Relaxed crystal structures

Ti4Rh7Ge6 (Im-3m), relaxed in r2SCAN:
{"group": "Im-3m", "cell": {"a": 7.971}, "sites": [["Ti", "8c", 0.25, 0.25, 0.25], ["Rh", "2a", 0, 0, 0], ["Rh", "12d", 0.25, 0, 0.5], ["Ge", "12e", 0.3117, 0, 0]]}

Ti4Rh7Si6 (Im-3m), relaxed in r2SCAN:
{"group": "Im-3m", "cell": {"a": 7.834}, "sites": [["Ti", "8c", 0.25, 0.25, 0.25], ["Rh", "2a", 0, 0, 0], ["Rh", "12d", 0.25, 0, 0.5], ["Si", "12e", 0.3159, 0, 0]]}

Ti4Co7Si6 (Im-3m), relaxed in r2SCAN:
{"group": "Im-3m", "cell": {"a": 7.432}, "sites": [["Ti", "8c", 0.25, 0.25, 0.25], ["Co", "2a", 0, 0, 0], ["Co", "12d", 0.25, 0, 0.5], ["Si", "12e", 0.3182, 0, 0]]}
